Relaxed structures from a DFT study of an adatom of Ga on free-standing monolayer GaTe

They can include metastable forms and reference structures, such as a clean host or a free molecule. Learned potentials proposed many of the starting structures, and made any amorphous part.

A slab (Ga73Te72, net moment 1 μB), relaxed in HSE06:
145
Lattice="24.5458 0 0 -12.2729 21.2573 0 0 0 21" pbc="T T F"
Te -0.003 2.378 7.005
Te 4.09 2.361 7.004
Te 8.181 2.358 7.019
Te 12.265 2.358 7.014
Te 16.356 2.358 7.011
Te 20.43 2.359 6.972
Te -2.055 5.921 6.989
Te 2.044 5.908 7.026
Te 6.132 5.905 7.019
Te 10.222 5.901 7.018
Te 14.311 5.904 7.009
Te 18.403 5.906 7.01
Te -4.093 9.448 7.005
Te -0.002 9.447 7.012
Te 4.091 9.446 7.017
Te 8.176 9.442 7.014
Te 12.269 9.442 7.01
Te 16.358 9.444 7.003
Te -6.137 12.988 7.005
Te -2.045 12.99 7.017
Te 2.046 12.992 7.019
Te 6.135 12.99 7.023
Te 10.221 12.985 7.012
Te 14.316 12.984 7.011
Te -8.172 16.517 6.99
Te -4.092 16.531 7.011
Te 0.002 16.532 7.018
Te 4.093 16.534 7.021
Te 8.183 16.529 7.014
Te 12.257 16.514 6.974
Te -10.215 20.065 7.005
Te -6.134 20.073 7.025
Te -2.047 20.076 7.016
Te 2.044 20.074 7.022
Te 6.133 20.079 7.013
Te 10.208 20.065 7.005
Ga 22.465 3.552 8.239
Ga 14.309 17.68 8.239
Ga 12.268 21.254 8.185
Ga 4.092 0.005 8.258
Ga 8.187 -0.001 8.273
Ga 12.27 0 8.271
Ga 16.363 0.001 8.269
Ga 20.445 0.015 8.26
Ga 2.05 3.541 8.259
Ga 6.134 3.541 8.275
Ga 10.226 3.54 8.27
Ga 14.312 3.542 8.266
Ga 18.404 3.541 8.254
Ga -0.014 7.086 8.262
Ga 4.093 7.09 8.274
Ga 8.179 7.085 8.27
Ga 12.27 7.084 8.266
Ga 16.355 7.087 8.261
Ga 20.449 7.089 8.257
Ga -2.05 10.626 8.264
Ga 2.043 10.627 8.27
Ga 6.135 10.626 8.272
Ga 10.224 10.623 8.266
Ga 14.316 10.62 8.261
Ga 18.404 10.625 8.261
Ga -4.095 14.168 8.264
Ga 0 14.171 8.27
Ga 4.09 14.173 8.273
Ga 8.183 14.17 8.269
Ga 12.269 14.167 8.255
Ga 16.364 14.164 8.257
Ga -6.142 17.701 8.261
Ga -2.047 17.713 8.27
Ga 2.047 17.712 8.273
Ga 6.141 17.717 8.274
Ga 10.235 17.699 8.261
Ga 12.259 21.249 10.629
Ga 4.14 0.042 10.715
Ga 8.194 0 10.726
Ga 12.271 0 10.725
Ga 16.364 0.003 10.721
Ga 20.435 0.022 10.721
Ga 6.136 3.542 10.736
Ga 10.228 3.542 10.723
Ga 14.312 3.543 10.721
Ga 2.106 3.563 10.715
Ga 18.401 3.55 10.708
Ga 22.439 3.565 10.707
Ga -0.015 7.089 10.715
Ga 4.097 7.094 10.726
Ga 8.182 7.085 10.723
Ga 12.271 7.084 10.718
Ga 16.355 7.09 10.714
Ga 20.447 7.092 10.71
Ga -2.051 10.625 10.717
Ga 2.042 10.628 10.725
Ga 6.136 10.627 10.725
Ga 10.225 10.622 10.721
Ga 14.318 10.618 10.714
Ga 18.406 10.626 10.717
Ga -4.096 14.168 10.718
Ga -0.001 14.171 10.723
Ga 4.09 14.173 10.726
Ga 8.185 14.17 10.722
Ga 12.276 14.16 10.709
Ga 16.366 14.16 10.71
Ga 14.307 17.648 10.707
Ga -6.14 17.7 10.714
Ga -2.047 17.711 10.725
Ga 2.046 17.712 10.726
Ga 6.139 17.716 10.731
Ga 10.237 17.686 10.722
Te 0.018 2.352 11.92
Te -10.227 20.095 11.917
Te 4.091 2.361 12.021
Te 8.188 2.358 11.982
Te 12.267 2.361 11.979
Te 16.365 2.366 11.968
Te 20.425 2.366 11.993
Te -2.06 5.919 11.977
Te 2.04 5.912 11.97
Te 6.137 5.91 11.982
Te 10.227 5.904 11.973
Te 14.314 5.907 11.972
Te 18.403 5.91 11.961
Te -4.095 9.444 11.971
Te -0.008 9.444 11.975
Te 4.091 9.449 11.982
Te 8.179 9.443 11.979
Te 12.273 9.443 11.973
Te 16.359 9.444 11.974
Te -6.141 12.988 11.971
Te -2.049 12.988 11.969
Te 2.044 12.992 11.978
Te 6.138 12.991 11.974
Te 10.232 12.989 11.969
Te 14.32 12.982 11.961
Te -8.176 16.513 11.977
Te -4.098 16.528 11.974
Te 0 16.531 11.978
Te 4.09 16.532 11.982
Te 8.189 16.529 11.983
Te 12.262 16.505 11.993
Te -6.131 20.067 11.97
Te -2.044 20.075 11.982
Te 2.047 20.077 11.973
Te 6.136 20.085 11.983
Te 10.256 20.092 11.966
Ga 0.375 0.209 14.028

A slab (Ga73Te72, net moment 1 μB), relaxed in HSE06:
145
Lattice="24.5458 0 0 -12.2729 21.2573 0 0 0 21" pbc="T T F"
Te 0 2.383 7.011
Te 4.101 2.384 6.978
Te 8.186 2.365 7.013
Te 12.273 2.367 7.005
Te 16.36 2.365 7.013
Te 20.445 2.384 6.975
Te -2.05 5.904 7.017
Te 2.05 5.904 7.019
Te 6.137 5.911 7.015
Te 10.231 5.909 7.011
Te 14.316 5.909 7.011
Te 18.409 5.911 7.014
Te -4.09 9.447 7.024
Te 0 9.442 7.023
Te 4.091 9.447 7.025
Te 8.183 9.454 7.015
Te 12.273 9.452 7.019
Te 16.363 9.454 7.015
Te -6.137 12.99 7.017
Te -2.043 12.987 7.02
Te 2.044 12.987 7.02
Te 6.138 12.99 7.018
Te 10.225 12.992 7.02
Te 14.322 12.992 7.02
Te -8.178 16.531 7.026
Te -4.089 16.534 7.013
Te 0.001 16.531 7.018
Te 4.091 16.534 7.013
Te 8.179 16.531 7.027
Te 12.273 16.533 7.006
Te -10.211 20.069 7.008
Te -6.117 20.074 6.993
Te -2.044 20.077 7.007
Te 2.044 20.077 7.007
Te 6.117 20.074 6.991
Te 10.212 20.069 7.007
Ga 0 0.003 8.188
Ga 4.117 0.023 8.241
Ga 20.429 0.024 8.241
Ga 8.189 0.001 8.26
Ga 12.273 0.004 8.263
Ga 16.358 0.001 8.259
Ga 2.064 3.542 8.266
Ga 6.139 3.547 8.258
Ga 10.234 3.547 8.263
Ga 14.313 3.548 8.263
Ga 18.408 3.547 8.257
Ga 22.481 3.542 8.265
Ga 0 7.078 8.278
Ga 4.093 7.084 8.273
Ga 8.186 7.09 8.268
Ga 12.273 7.087 8.267
Ga 16.361 7.09 8.267
Ga 20.453 7.084 8.271
Ga -6.138 10.629 8.272
Ga -2.042 10.627 8.275
Ga 2.043 10.627 8.275
Ga 6.139 10.629 8.273
Ga 10.227 10.629 8.271
Ga 14.32 10.629 8.271
Ga -8.179 14.165 8.274
Ga -4.09 14.172 8.271
Ga 0.001 14.17 8.271
Ga 4.091 14.172 8.271
Ga 8.18 14.165 8.274
Ga 12.273 14.172 8.276
Ga -6.128 17.723 8.263
Ga -2.045 17.718 8.265
Ga 2.046 17.718 8.265
Ga 6.129 17.725 8.263
Ga 10.231 17.71 8.261
Ga 14.316 17.708 8.26
Ga -0.001 0.013 10.631
Ga 4.145 0.041 10.709
Ga 8.194 0.001 10.713
Ga 12.273 0.003 10.719
Ga 16.354 0.002 10.712
Ga 20.404 0.04 10.709
Ga 2.077 3.546 10.727
Ga 6.149 3.544 10.713
Ga 10.237 3.547 10.716
Ga 14.31 3.547 10.716
Ga 18.398 3.544 10.712
Ga 22.469 3.547 10.726
Ga 0 7.08 10.735
Ga 4.094 7.081 10.725
Ga 8.186 7.089 10.723
Ga 12.273 7.086 10.719
Ga 16.36 7.089 10.723
Ga 20.452 7.082 10.724
Ga -6.137 10.628 10.726
Ga -2.043 10.627 10.728
Ga 2.044 10.627 10.728
Ga 6.138 10.628 10.726
Ga 10.228 10.627 10.724
Ga 14.319 10.627 10.723
Ga -8.176 14.159 10.727
Ga -4.089 14.172 10.726
Ga 0.001 14.17 10.724
Ga 4.09 14.173 10.726
Ga 8.178 14.16 10.727
Ga 12.274 14.169 10.737
Ga 14.307 17.649 10.716
Ga -6.125 17.723 10.716
Ga -2.044 17.719 10.719
Ga 2.046 17.719 10.719
Ga 6.126 17.724 10.716
Ga 10.241 17.651 10.717
Te -10.243 20.065 11.918
Te 10.245 20.065 11.923
Te 0 2.326 11.969
Te 4.112 2.383 11.998
Te 8.192 2.362 11.964
Te 12.273 2.366 11.976
Te 16.356 2.363 11.963
Te 20.434 2.383 11.997
Te -2.054 5.899 11.988
Te 2.053 5.898 11.987
Te 6.141 5.9 11.972
Te 10.233 5.905 11.974
Te 14.314 5.905 11.974
Te 18.406 5.9 11.971
Te -4.091 9.444 11.975
Te 0 9.447 11.985
Te 4.092 9.444 11.976
Te 12.274 9.447 11.974
Te 8.185 9.451 11.98
Te 16.362 9.451 11.98
Te -6.134 12.988 11.984
Te -2.042 12.989 11.979
Te 2.044 12.99 11.979
Te 6.135 12.989 11.983
Te 10.223 12.986 11.983
Te 14.325 12.985 11.982
Te -8.171 16.532 11.97
Te -4.089 16.54 11.976
Te 0.001 16.536 11.97
Te 4.09 16.54 11.976
Te 8.173 16.533 11.97
Te 12.273 16.531 12.022
Te -6.115 20.079 11.98
Te -2.045 20.079 11.973
Te 2.047 20.08 11.973
Te 6.116 20.08 11.98
Ga 12.284 20.847 14.025

A slab (Ga73Te72, charge -1), relaxed in HSE06:
145
Lattice="24.5458 0 0 -12.2729 21.2573 0 0 0 21" pbc="T T F"
Te 16.344 2.353 6.949
Te 18.407 5.926 6.949
Te -0.006 2.359 6.957
Te 4.11 2.354 6.95
Te 8.177 2.36 6.967
Te 12.278 2.36 6.967
Te 20.46 2.359 6.956
Te -2.045 5.92 6.982
Te 2.049 5.926 6.95
Te 6.136 5.904 6.985
Te 10.228 5.91 6.969
Te 14.319 5.904 6.985
Te -4.098 9.444 6.963
Te 0.007 9.444 6.963
Te 4.087 9.444 6.968
Te 8.187 9.445 6.969
Te 12.269 9.445 6.969
Te 16.368 9.444 6.968
Te -6.136 12.991 6.983
Te -2.045 12.996 6.971
Te 2.045 12.991 6.983
Te 6.138 12.996 6.968
Te 10.228 12.991 6.985
Te 14.317 12.996 6.968
Te -8.188 16.529 6.963
Te -4.086 16.531 6.971
Te -0.004 16.531 6.971
Te 4.098 16.529 6.963
Te 8.165 16.52 6.95
Te 12.289 16.521 6.95
Te -10.214 20.069 6.981
Te -6.136 20.084 6.963
Te -2.045 20.076 6.983
Te 2.046 20.084 6.963
Te 6.124 20.069 6.981
Te 10.227 20.083 6.957
Ga -0.001 0.001 8.201
Ga 4.101 0.01 8.224
Ga 8.176 0.002 8.224
Ga 12.279 0.002 8.224
Ga 16.354 0.011 8.223
Ga 20.456 0.001 8.202
Ga -2.046 3.542 8.202
Ga 2.053 3.547 8.225
Ga 6.133 3.535 8.223
Ga 10.228 3.54 8.225
Ga 14.322 3.535 8.223
Ga 18.402 3.547 8.224
Ga 0.014 7.09 8.223
Ga 4.083 7.087 8.223
Ga 8.187 7.088 8.226
Ga 12.269 7.088 8.226
Ga 16.373 7.087 8.223
Ga 20.441 7.089 8.224
Ga -2.045 10.623 8.222
Ga 2.045 10.622 8.224
Ga 6.135 10.63 8.225
Ga 10.228 10.623 8.226
Ga 14.321 10.63 8.225
Ga 18.41 10.622 8.224
Ga -4.087 14.174 8.226
Ga -0.004 14.174 8.226
Ga 4.096 14.175 8.224
Ga 8.177 14.178 8.223
Ga 12.278 14.178 8.223
Ga 16.359 14.175 8.224
Ga -6.141 17.717 8.222
Ga -2.045 17.71 8.226
Ga 2.05 17.717 8.222
Ga 6.14 17.7 8.223
Ga 10.227 17.706 8.224
Ga 14.315 17.7 8.224
Ga 4.109 0.011 10.679
Ga 8.177 0.003 10.679
Ga 12.278 0.003 10.678
Ga 16.347 0.011 10.679
Ga 2.054 3.548 10.715
Ga 6.133 3.538 10.677
Ga 10.228 3.537 10.685
Ga 14.323 3.537 10.677
Ga 18.403 3.547 10.715
Ga -2.046 3.562 10.658
Ga 0.018 7.095 10.679
Ga 4.085 7.085 10.677
Ga 8.187 7.088 10.679
Ga 12.269 7.088 10.679
Ga 16.371 7.084 10.677
Ga 20.437 7.095 10.679
Ga -2.045 10.625 10.685
Ga 2.046 10.623 10.679
Ga 6.132 10.631 10.685
Ga 10.228 10.623 10.679
Ga 14.324 10.631 10.686
Ga 18.41 10.622 10.679
Ga -4.087 14.173 10.68
Ga -0.004 14.174 10.679
Ga 4.096 14.174 10.679
Ga 8.18 14.177 10.677
Ga 12.276 14.178 10.677
Ga 16.359 14.174 10.679
Ga -6.139 17.716 10.685
Ga -2.045 17.71 10.679
Ga 2.049 17.716 10.685
Ga 6.137 17.694 10.679
Ga 10.228 17.704 10.715
Ga 14.318 17.694 10.679
Ga -12.255 21.247 10.657
Ga 8.165 21.248 10.658
Te 8.172 2.361 11.935
Te 12.284 2.361 11.935
Te -2.046 5.916 11.912
Te 6.137 5.905 11.92
Te 10.228 5.91 11.936
Te 14.318 5.905 11.92
Te -4.099 9.446 11.941
Te 0.009 9.446 11.941
Te 4.085 9.439 11.935
Te 8.187 9.445 11.936
Te 12.269 9.445 11.936
Te 16.37 9.438 11.935
Te -6.137 12.99 11.921
Te -2.045 12.997 11.936
Te 2.046 12.99 11.921
Te 6.141 13 11.935
Te 10.228 12.99 11.92
Te 14.314 13 11.935
Te -8.187 16.527 11.941
Te -4.085 16.53 11.936
Te -0.005 16.53 11.936
Te 4.097 16.527 11.941
Te -10.217 20.071 11.912
Te -6.133 20.085 11.941
Te -2.045 20.077 11.921
Te 2.043 20.084 11.941
Te 6.127 20.071 11.912
Te -0.064 2.325 11.955
Te 20.521 2.323 11.959
Te 4.121 2.352 11.96
Te 16.335 2.352 11.96
Te 2.052 5.935 11.96
Te 18.403 5.935 11.96
Te 8.159 16.513 11.96
Te 12.297 16.513 11.96
Te 10.228 20.151 11.955
Ga 22.506 1.177 14.051

A slab (Ga73Te72, charge -1, net moment 2 μB), relaxed in HSE06:
145
Lattice="24.5458 0 0 -12.2729 21.2573 0 0 0 21" pbc="T T F"
Te 0.001 2.371 7.046
Te 4.111 2.37 6.992
Te 12.274 2.362 7.039
Te 20.437 2.369 6.994
Te -2.054 5.911 7.04
Te 2.056 5.912 7.037
Te 6.136 5.909 7.048
Te 10.234 5.907 7.048
Te 14.314 5.907 7.049
Te 18.411 5.909 7.049
Te 0.001 9.44 7.046
Te 8.185 9.447 7.038
Te 12.274 9.442 7.05
Te 16.363 9.447 7.04
Te -8.18 16.521 7.046
Te 8.181 16.521 7.046
Te 12.273 16.512 6.998
Te -10.217 20.069 7.049
Te -6.125 20.08 7.042
Te 6.127 20.079 7.045
Te 8.187 2.356 7.051
Te 16.36 2.356 7.053
Te -4.092 9.444 7.05
Te 4.093 9.444 7.051
Te -6.14 12.992 7.054
Te -2.043 12.992 7.058
Te 2.044 12.992 7.058
Te 6.142 12.993 7.053
Te 10.223 12.99 7.055
Te 14.324 12.99 7.054
Te -4.096 16.536 7.051
Te 0.001 16.53 7.06
Te 4.097 16.536 7.052
Te -2.048 20.078 7.054
Te 2.05 20.078 7.054
Te 10.22 20.07 7.051
Ga 0.002 0 8.229
Ga 4.103 0.026 8.292
Ga 8.183 0 8.304
Ga 12.274 0.005 8.306
Ga 16.364 -0.001 8.305
Ga 20.445 0.025 8.293
Ga 2.076 3.539 8.287
Ga 6.133 3.539 8.292
Ga 10.234 3.542 8.301
Ga 14.313 3.542 8.302
Ga 18.415 3.539 8.294
Ga 22.472 3.538 8.288
Ga -4.092 7.086 8.3
Ga 0.002 7.074 8.3
Ga 4.093 7.085 8.299
Ga 8.186 7.09 8.3
Ga 12.274 7.085 8.302
Ga 16.362 7.089 8.301
Ga -2.043 10.622 8.305
Ga 2.044 10.623 8.305
Ga 6.143 10.626 8.304
Ga 10.225 10.623 8.303
Ga 14.321 10.624 8.303
Ga 18.405 10.626 8.305
Ga -8.182 14.17 8.306
Ga -4.094 14.175 8.308
Ga 0.001 14.171 8.31
Ga 4.095 14.174 8.308
Ga 8.182 14.17 8.307
Ga 12.274 14.177 8.298
Ga -6.144 17.719 8.307
Ga -2.051 17.714 8.308
Ga 2.051 17.714 8.309
Ga 6.146 17.718 8.308
Ga 10.246 17.691 8.295
Ga 14.301 17.691 8.296
Ga 0.001 -0.001 10.675
Ga 4.124 0.042 10.765
Ga 8.184 0 10.757
Ga 12.274 0.003 10.764
Ga 16.362 0 10.758
Ga 20.422 0.043 10.766
Ga 2.1 3.55 10.76
Ga 6.135 3.541 10.752
Ga 10.235 3.542 10.758
Ga 14.312 3.542 10.758
Ga 18.413 3.541 10.755
Ga 22.448 3.549 10.761
Ga -4.093 7.087 10.753
Ga 0.001 7.08 10.76
Ga 4.094 7.086 10.752
Ga 8.186 7.091 10.757
Ga 12.274 7.085 10.755
Ga 16.362 7.09 10.758
Ga -2.043 10.622 10.762
Ga 2.044 10.623 10.762
Ga 6.141 10.626 10.763
Ga 10.224 10.622 10.76
Ga 14.322 10.623 10.76
Ga 18.407 10.627 10.763
Ga -8.181 14.168 10.759
Ga -4.093 14.175 10.765
Ga 0.001 14.17 10.762
Ga 4.094 14.174 10.765
Ga 8.181 14.168 10.759
Ga 12.274 14.174 10.759
Ga -6.14 17.717 10.767
Ga -2.05 17.714 10.765
Ga 2.051 17.714 10.766
Ga 6.141 17.716 10.767
Ga 10.249 17.662 10.768
Ga 14.298 17.665 10.769
Te 0.001 2.331 11.998
Te 8.185 2.36 12.003
Te 12.273 2.365 12.024
Te 16.362 2.36 12.003
Te -2.057 5.913 12.017
Te 2.059 5.913 12.018
Te 6.137 5.907 12.001
Te 10.234 5.908 12.009
Te 14.313 5.908 12.01
Te 18.41 5.907 12.004
Te -4.091 9.438 12.012
Te 0.001 9.441 12.02
Te 4.093 9.438 12.011
Te 8.185 9.444 12.023
Te 12.273 9.439 12.011
Te 16.362 9.445 12.023
Te -6.143 12.993 12.015
Te -2.043 12.99 12.013
Te 2.044 12.989 12.013
Te 6.144 12.992 12.016
Te 10.225 12.988 12.006
Te 14.322 12.988 12.008
Te -8.18 16.518 12.025
Te -4.093 16.534 12.025
Te 0 16.53 12.014
Te 4.095 16.534 12.025
Te 8.181 16.517 12.025
Te -10.255 20.093 12.002
Te -6.123 20.083 12.024
Te -2.051 20.081 12.014
Te 2.052 20.08 12.016
Te 6.124 20.082 12.023
Te 10.255 20.092 11.999
Te 4.116 2.377 12.06
Te 20.432 2.377 12.063
Te 12.274 16.505 12.069
Ga 24.537 0.002 14.008

A slab (Ga73Te72, charge +1), relaxed in rev-vdW-DF2:
145
Lattice="24.6431 0 0 -12.3216 21.3416 0 0 0 21" pbc="T T F"
Te 0 2.409 6.998
Te 4.122 2.38 7.02
Te 8.221 2.373 7.048
Te 12.321 2.371 7.048
Te 16.422 2.373 7.049
Te 20.52 2.38 7.022
Te -2.06 5.942 7.04
Te 2.058 5.943 7.038
Te 6.165 5.933 7.047
Te 10.269 5.929 7.047
Te 14.373 5.929 7.048
Te 18.477 5.932 7.048
Te -4.109 9.488 7.049
Te -0.001 9.491 7.045
Te 4.108 9.488 7.048
Te 8.214 9.485 7.048
Te 12.321 9.483 7.047
Te 16.429 9.484 7.048
Te -6.158 13.038 7.047
Te -2.053 13.042 7.049
Te 2.052 13.042 7.049
Te 6.157 13.038 7.048
Te 10.265 13.035 7.046
Te 14.377 13.035 7.046
Te -8.203 16.586 7.037
Te -4.102 16.596 7.045
Te 0 16.598 7.049
Te 4.101 16.596 7.045
Te 8.202 16.586 7.036
Te 12.321 16.58 7.016
Te -10.235 20.137 6.997
Te 10.235 20.137 6.998
Te -6.145 20.153 7.04
Te -2.05 20.155 7.048
Te 2.05 20.155 7.049
Te 6.145 20.154 7.041
Ga 0 0 8.155
Ga 4.122 0.008 8.283
Ga 8.227 0.004 8.327
Ga 12.321 0.003 8.331
Ga 16.416 0.004 8.327
Ga 20.52 0.007 8.285
Ga 2.068 3.566 8.282
Ga 6.174 3.564 8.321
Ga 10.274 3.562 8.329
Ga 14.368 3.562 8.329
Ga 18.469 3.564 8.323
Ga 22.574 3.566 8.284
Ga 0 7.124 8.317
Ga 4.116 7.122 8.326
Ga 8.221 7.116 8.328
Ga 12.321 7.114 8.329
Ga 16.421 7.116 8.329
Ga 20.526 7.122 8.327
Ga -2.055 10.673 8.329
Ga 2.054 10.673 8.329
Ga 6.163 10.669 8.33
Ga 10.269 10.663 8.327
Ga 14.374 10.663 8.327
Ga 18.48 10.669 8.33
Ga -4.106 14.225 8.328
Ga -0.001 14.228 8.33
Ga 4.105 14.225 8.328
Ga 8.211 14.215 8.324
Ga 12.321 14.213 8.318
Ga 16.432 14.215 8.325
Ga -6.153 17.78 8.317
Ga -2.051 17.784 8.329
Ga 2.05 17.784 8.329
Ga 6.152 17.78 8.317
Ga 10.267 17.765 8.278
Ga 14.376 17.765 8.279
Ga 0 0.005 10.597
Ga 4.176 0.051 10.743
Ga 20.467 0.052 10.744
Ga 2.131 3.592 10.742
Ga 22.513 3.59 10.745
Ga 10.275 17.698 10.738
Ga 14.366 17.698 10.738
Ga 8.228 0.005 10.784
Ga 12.321 0.003 10.788
Ga 16.414 0.005 10.785
Ga 6.191 3.574 10.78
Ga 10.277 3.562 10.786
Ga 14.366 3.562 10.786
Ga 18.452 3.574 10.782
Ga 0 7.122 10.773
Ga 4.119 7.124 10.783
Ga 8.223 7.119 10.786
Ga 12.321 7.114 10.787
Ga 16.419 7.118 10.786
Ga 20.524 7.123 10.785
Ga -2.055 10.673 10.786
Ga 2.054 10.673 10.786
Ga 6.163 10.669 10.787
Ga 10.268 10.66 10.785
Ga 14.375 10.66 10.785
Ga 18.479 10.669 10.787
Ga -4.107 14.226 10.785
Ga 0 14.227 10.786
Ga 4.105 14.226 10.785
Ga 8.211 14.213 10.782
Ga 12.321 14.191 10.777
Ga 16.431 14.213 10.782
Ga -6.155 17.781 10.773
Ga -2.052 17.784 10.786
Ga 2.051 17.784 10.786
Ga 6.153 17.781 10.772
Te 0.001 2.36 11.94
Te -10.278 20.16 11.933
Te 10.279 20.16 11.932
Te 4.125 2.383 12.065
Te 8.222 2.373 12.066
Te 12.321 2.372 12.07
Te 16.42 2.373 12.067
Te 20.518 2.382 12.068
Te -2.053 5.927 12.057
Te 2.053 5.927 12.056
Te 6.166 5.934 12.066
Te 10.269 5.929 12.069
Te 14.373 5.929 12.069
Te 18.476 5.934 12.068
Te -4.107 9.486 12.069
Te 0 9.482 12.065
Te 4.107 9.486 12.069
Te 8.215 9.485 12.069
Te 12.321 9.483 12.068
Te 16.428 9.485 12.07
Te -6.16 13.041 12.068
Te -2.054 13.042 12.067
Te 2.053 13.042 12.067
Te 6.159 13.042 12.068
Te 10.265 13.035 12.064
Te 14.377 13.034 12.064
Te -8.217 16.6 12.054
Te -4.111 16.601 12.064
Te 0 16.598 12.067
Te 4.11 16.601 12.064
Te 8.215 16.6 12.054
Te 12.321 16.576 12.061
Te -6.163 20.156 12.056
Te -2.053 20.155 12.069
Te 2.052 20.155 12.069
Te 6.162 20.156 12.056
Ga 12.316 21.334 14.003

A slab (Ga73Te72, net moment 1 μB), relaxed in rev-vdW-DF2:
145
Lattice="24.6431 0 0 -12.3216 21.3416 0 0 0 21" pbc="T T F"
Te -0.001 2.373 6.983
Te 4.125 2.367 6.996
Te 8.213 2.371 7.007
Te 12.324 2.371 7.008
Te 16.412 2.366 6.998
Te 20.536 2.372 6.981
Te 2.058 5.946 6.997
Te 6.163 5.93 7.019
Te 10.268 5.932 7.009
Te 14.374 5.929 7.02
Te 18.478 5.945 6.998
Te -2.054 5.95 6.999
Te -4.113 9.486 7.005
Te 0.005 9.487 7.005
Te 4.105 9.484 7.007
Te 8.218 9.483 7.008
Te 12.318 9.483 7.008
Te 16.431 9.483 7.008
Te -6.16 13.042 7.018
Te -2.054 13.047 7.008
Te 2.053 13.042 7.017
Te 6.16 13.044 7.007
Te 10.268 13.039 7.018
Te 14.376 13.043 7.007
Te -8.215 16.593 7.004
Te -4.103 16.597 7.008
Te -0.004 16.597 7.008
Te 4.108 16.593 7.004
Te 8.201 16.586 6.995
Te 12.335 16.586 6.995
Te -10.247 20.144 6.994
Te 6.141 20.145 6.996
Te -6.156 20.16 7.004
Te -2.053 20.156 7.018
Te 2.049 20.161 7.005
Te 10.267 20.157 6.984
Ga -2.055 3.568 8.238
Ga -12.31 21.337 8.232
Ga 8.203 21.338 8.234
Ga 4.117 0.003 8.282
Ga 8.214 0.003 8.29
Ga 12.322 0.003 8.291
Ga 16.418 0.002 8.283
Ga 2.061 3.561 8.262
Ga 6.166 3.556 8.288
Ga 10.268 3.558 8.29
Ga 14.37 3.556 8.29
Ga 18.476 3.56 8.265
Ga 0.007 7.122 8.283
Ga 4.109 7.119 8.289
Ga 8.22 7.117 8.292
Ga 12.316 7.117 8.292
Ga 16.428 7.119 8.29
Ga 20.529 7.122 8.284
Ga -2.054 10.672 8.287
Ga 2.055 10.669 8.29
Ga 6.162 10.67 8.289
Ga 10.268 10.664 8.291
Ga 14.374 10.67 8.29
Ga 18.481 10.669 8.291
Ga -4.104 14.23 8.29
Ga -0.003 14.23 8.29
Ga 4.11 14.227 8.29
Ga 8.21 14.223 8.288
Ga 12.326 14.223 8.287
Ga 16.426 14.227 8.29
Ga -6.16 17.785 8.286
Ga -2.054 17.782 8.29
Ga 2.053 17.785 8.287
Ga 6.158 17.775 8.281
Ga 10.268 17.775 8.259
Ga 14.378 17.775 8.28
Ga 4.123 0.004 10.741
Ga 8.214 0.003 10.748
Ga 12.322 0.003 10.748
Ga 16.413 0.004 10.743
Ga -2.055 3.595 10.694
Ga 2.12 3.595 10.74
Ga 6.173 3.558 10.746
Ga 14.365 3.558 10.747
Ga 18.422 3.592 10.743
Ga 0.011 7.125 10.743
Ga 4.114 7.123 10.747
Ga 8.221 7.118 10.749
Ga 12.316 7.117 10.749
Ga 16.423 7.122 10.748
Ga 20.525 7.125 10.744
Ga 2.055 10.669 10.748
Ga 10.268 10.663 10.749
Ga 18.481 10.669 10.748
Ga -4.104 14.23 10.748
Ga -0.003 14.23 10.748
Ga 4.11 14.227 10.748
Ga 8.209 14.216 10.746
Ga 12.327 14.216 10.745
Ga 16.426 14.227 10.747
Ga 10.268 17.701 10.736
Ga -6.159 17.784 10.749
Ga -2.054 17.781 10.748
Ga 2.052 17.784 10.75
Ga 6.157 17.769 10.74
Ga 14.379 17.769 10.74
Ga -12.284 21.323 10.687
Ga 8.178 21.325 10.69
Ga 10.268 3.557 10.753
Ga -2.054 10.672 10.75
Ga 6.16 10.671 10.752
Ga 14.376 10.67 10.752
Te -0.017 2.36 11.974
Te 4.132 2.364 12.041
Te 8.212 2.37 12.033
Te 12.325 2.37 12.033
Te 16.405 2.364 12.042
Te 20.557 2.358 11.984
Te -2.053 5.931 12.012
Te 6.163 5.93 12.021
Te 10.268 5.932 12.033
Te 14.373 5.93 12.022
Te 2.06 5.952 12.042
Te 18.477 5.951 12.042
Te -4.112 9.484 12.032
Te 0.005 9.484 12.032
Te 4.105 9.484 12.033
Te 8.218 9.483 12.032
Te 12.318 9.483 12.033
Te 16.432 9.483 12.033
Te -6.16 13.043 12.021
Te -2.054 13.047 12.031
Te 2.053 13.043 12.021
Te 6.161 13.045 12.032
Te 10.268 13.039 12.02
Te 14.375 13.045 12.032
Te -8.218 16.596 12.03
Te -4.103 16.597 12.03
Te -0.004 16.597 12.03
Te 4.111 16.596 12.03
Te 8.196 16.581 12.04
Te 12.34 16.581 12.04
Te -10.265 20.154 12.01
Te -6.16 20.161 12.03
Te -2.054 20.156 12.021
Te 2.052 20.161 12.031
Te 6.158 20.154 12.011
Te 10.269 20.171 11.962
Ga 22.601 1.158 14.019
